Relaxed structures: Ccce AuSn4(110) on Fm-3m PbTe(100)

1 cell of AuSn4(110) on 2 of PbTe(100), with [1-10] along [001]; the film is strained by −0.1% and −3.5% in the plane and +2.5% along its normal. The learned potential PET-MAD placed the film on the substrate, for up to three pairs of terminations. DFT then relaxed up to 6 Å on each side of the interface, with the rest of the substrate held and the rest of the film rigid, and the same atoms of each slab alone.

The interface (5 Au, 14 Pb, 20 Sn and 14 Te atoms), relaxed in r2SCAN+rVV10:
53
Lattice="4.6017 4.6017 0 -4.6017 4.6017 0 0 0 50.4" pbc="T T F"
Te 2.296 2.303 7.443
Te 2.296 6.905 7.443
Pb -0.006 0.011 7.593
Pb -0.006 4.613 7.593
Pb -2.298 2.302 10.565
Pb -2.298 6.903 10.565
Te 0 4.597 10.665
Te 0 9.199 10.665
Pb 0 0 13.958
Te -2.301 2.301 13.958
Te 2.301 2.301 13.958
Pb 0 4.602 13.958
Te 0 0 17.212
Pb -2.301 2.301 17.212
Pb 2.301 2.301 17.212
Te 0 4.602 17.212
Pb 0 0 20.466
Te -2.301 2.301 20.466
Te 2.301 2.301 20.466
Pb 0 4.602 20.466
Pb 2.287 6.816 23.649
Te -0.044 4.576 23.699
Te 0.003 0.008 23.753
Pb 2.321 2.336 23.799
Pb -0.197 4.614 26.829
Te 2.319 2.365 26.946
Te 2.179 6.841 26.898
Pb -4.502 4.663 27.157
Sn 2.174 5.459 29.596
Sn -0.042 3.505 30.02
Au 0.207 0.693 30.096
Sn -1.783 5.916 30.61
Sn 1.165 7.648 31.296
Sn 1.766 3.466 32.643
Sn -0.936 1.175 32.658
Au -1.05 4.011 32.74
Sn -0.033 6.421 33.823
Sn -3.134 5.014 34.317
Sn -0.386 3.099 35.338
Au 2.431 2.798 35.563
Sn 2.148 5.62 35.773
Sn 0.267 8.299 36.786
Sn -1.231 5.275 37.258
Sn 1.489 3.326 38.334
Au 1.168 6.118 38.502
Sn -0.619 1.312 38.705
Sn -2.444 3.931 39.638
Sn -0.98 6.902 40.224
Au -0.132 0.192 41.24
Sn 1.685 5.203 41.269
Sn -0.189 2.928 41.576
Sn -2.147 5.045 42.535
Sn 0.299 7.252 43.026

The strained slab of Ccce AuSn4(110) alone (5 Au and 20 Sn atoms), relaxed in r2SCAN+rVV10:
25
Lattice="4.6017 4.6017 0 -4.6017 4.6017 0 0 0 26.88" pbc="T T F"
Sn 2.268 5.233 6.765
Sn -0.098 3.464 6.984
Au 0.306 0.743 7.371
Sn -1.681 5.894 7.765
Sn 1.121 7.501 8.258
Sn 1.661 3.457 9.603
Sn -1.115 1.155 9.76
Au -1.123 3.959 9.801
Sn -0.142 6.403 10.876
Sn -3.251 4.915 11.362
Sn -0.536 2.997 12.398
Au 2.281 2.696 12.623
Sn 1.998 5.519 12.832
Sn 0.118 8.197 13.846
Sn -1.381 5.173 14.318
Sn 1.34 3.224 15.394
Au 1.018 6.016 15.562
Sn -0.769 1.21 15.764
Sn -2.594 3.829 16.698
Sn -1.13 6.8 17.284
Au 4.32 4.691 18.3
Sn 1.535 5.101 18.329
Sn -0.339 2.826 18.636
Sn -2.296 4.943 19.595
Sn 0.149 7.15 20.085

The interface (5 Au, 14 Pb, 20 Sn and 14 Te atoms), relaxed in r2SCAN+rVV10:
53
Lattice="4.6017 4.6017 0 -4.6017 4.6017 0 0 0 50.4" pbc="T T F"
Te 2.296 2.303 7.473
Te 2.296 6.905 7.473
Pb -0.006 0.011 7.623
Pb -0.006 4.613 7.623
Pb -2.298 2.302 10.595
Pb -2.298 6.903 10.595
Te 0 4.597 10.694
Te 0 9.199 10.694
Pb 0 0 13.988
Te -2.301 2.301 13.988
Te 2.301 2.301 13.988
Pb 0 4.602 13.988
Te 0 0 17.242
Pb -2.301 2.301 17.242
Pb 2.301 2.301 17.242
Te 0 4.602 17.242
Pb 0 0 20.496
Te -2.301 2.301 20.496
Te 2.301 2.301 20.496
Pb 0 4.602 20.496
Pb -2.317 2.378 23.748
Pb 2.269 2.373 23.687
Te -0.013 4.641 23.705
Te 4.567 4.611 23.817
Pb -0.099 4.744 26.812
Te 2.176 2.265 26.903
Te -2.278 2.385 27.044
Pb 4.498 4.59 27.369
Sn 1.747 3.87 29.493
Sn -2.22 3.391 30.077
Sn -0.397 5.92 30.394
Au -0.259 8.733 30.428
Sn 0.471 1.988 31.385
Sn 2.143 5.27 32.164
Sn 0.356 7.859 33.09
Sn -1.831 5.776 33.276
Au -1.431 2.994 33.371
Sn 0.981 3.828 34.509
Sn -0.555 0.803 34.988
Sn -2.436 3.48 36.001
Au -2.717 6.3 36.209
Sn 0.099 6.002 36.437
Sn 2.78 4.135 37.453
Sn -0.199 2.679 37.855
Au 0.599 5.032 39.141
Sn -2.189 5.497 39.204
Sn 0.5 7.868 39.181
Sn 3.008 6.108 40.175
Sn 1.425 3.101 41.127
Au -0.638 8.483 41.699
Sn -0.259 5.733 41.888
Sn -2.542 3.827 42.11
Sn -0.53 1.74 42.988

The strained slab of Ccce AuSn4(110) alone (5 Au and 20 Sn atoms), relaxed in r2SCAN+rVV10:
25
Lattice="4.6017 4.6017 0 -4.6017 4.6017 0 0 0 26.88" pbc="T T F"
Sn 1.758 4.144 6.677
Sn -0.349 6.119 7.556
Sn -2.188 3.788 7.702
Au -0.325 8.823 7.945
Sn 0.436 2.164 8.482
Sn 2.034 5.185 9.459
Au -1.525 2.985 10.491
Sn -2.002 5.76 10.46
Sn 0.243 7.682 10.493
Sn 0.826 3.81 11.759
Sn -0.638 0.811 12.205
Sn -2.519 3.488 13.218
Au -2.799 6.308 13.427
Sn 0.016 6.01 13.654
Sn 2.697 4.144 14.67
Sn -0.282 2.688 15.073
Au 0.516 5.04 16.358
Sn -2.272 5.505 16.422
Sn 0.417 7.876 16.398
Sn 2.925 6.116 17.392
Sn 1.342 3.109 18.345
Au 3.881 3.89 18.917
Sn -0.342 5.741 19.105
Sn -2.625 3.835 19.327
Sn -0.613 1.748 20.206

The interface (5 Au, 14 Pb, 20 Sn and 14 Te atoms), relaxed in r2SCAN+rVV10:
53
Lattice="4.6017 4.6017 0 -4.6017 4.6017 0 0 0 50.4" pbc="T T F"
Te 2.296 2.303 7.039
Te 2.296 6.905 7.039
Pb -0.006 0.011 7.189
Pb -0.006 4.613 7.189
Pb -2.298 2.302 10.161
Pb -2.298 6.903 10.161
Te 0 4.597 10.26
Te 0 9.199 10.26
Pb 0 0 13.554
Te -2.301 2.301 13.554
Te 2.301 2.301 13.554
Pb 0 4.602 13.554
Te 0 0 16.807
Pb -2.301 2.301 16.807
Pb 2.301 2.301 16.807
Te 0 4.602 16.807
Pb 0 0 20.061
Te -2.301 2.301 20.061
Te 2.301 2.301 20.061
Pb 0 4.602 20.061
Pb -2.306 2.314 23.331
Te -0.039 4.573 23.29
Te -0.018 9.174 23.345
Pb -2.297 6.896 23.409
Pb 0.176 4.604 26.408
Te 2.284 6.85 26.538
Pb 0.028 0.039 26.614
Te 2.284 2.295 26.602
Sn -1.531 4.133 29.071
Sn 0.142 9.052 29.928
Sn -1.82 6.827 30.5
Au -0.047 2.468 30.687
Sn 0.648 5.053 31.507
Sn -2.46 3.277 31.964
Sn 0.398 1.214 33.112
Au -1.403 5.733 33.337
Sn 2.743 3.923 33.448
Sn 1.006 6.602 34.549
Sn -0.512 3.577 34.979
Sn -2.393 6.254 35.992
Au 1.928 4.473 36.201
Sn 0.142 8.776 36.428
Sn -1.779 2.308 37.444
Sn -0.235 5.337 37.893
Sn 2.386 3.599 38.947
Au 0.595 7.771 39.045
Sn 0.51 1.359 39.346
Sn -1.604 4.167 40.456
Sn 1.153 5.707 40.919
Au -0.867 1.777 41.738
Sn -0.537 8.177 41.825
Sn -2.799 6.21 42.358
Sn -2.53 3.322 43.356

The strained slab of Ccce AuSn4(110) alone (5 Au and 20 Sn atoms), relaxed in r2SCAN+rVV10:
25
Lattice="4.6017 4.6017 0 -4.6017 4.6017 0 0 0 28" pbc="T T F"
Sn -1.655 4.083 6.842
Sn 0.067 8.949 7.776
Au -0.136 2.399 8.437
Sn -1.893 6.694 8.352
Sn 0.562 4.968 9.276
Sn -2.499 3.236 9.76
Sn 0.31 1.098 10.852
Au -1.477 5.634 11.151
Sn 2.657 3.816 11.263
Sn 0.937 6.496 12.33
Sn -0.604 3.453 12.772
Sn -2.485 6.13 13.785
Au 1.836 4.348 13.994
Sn 0.05 8.652 14.221
Sn -1.87 2.183 15.237
Sn -0.327 5.212 15.686
Sn 2.294 3.475 16.74
Au 0.503 7.647 16.838
Sn 0.418 1.234 17.14
Sn -1.696 4.042 18.249
Sn 1.061 5.583 18.712
Au -0.959 1.652 19.531
Sn -0.629 8.053 19.618
Sn -2.891 6.086 20.151
Sn -2.622 3.198 21.149
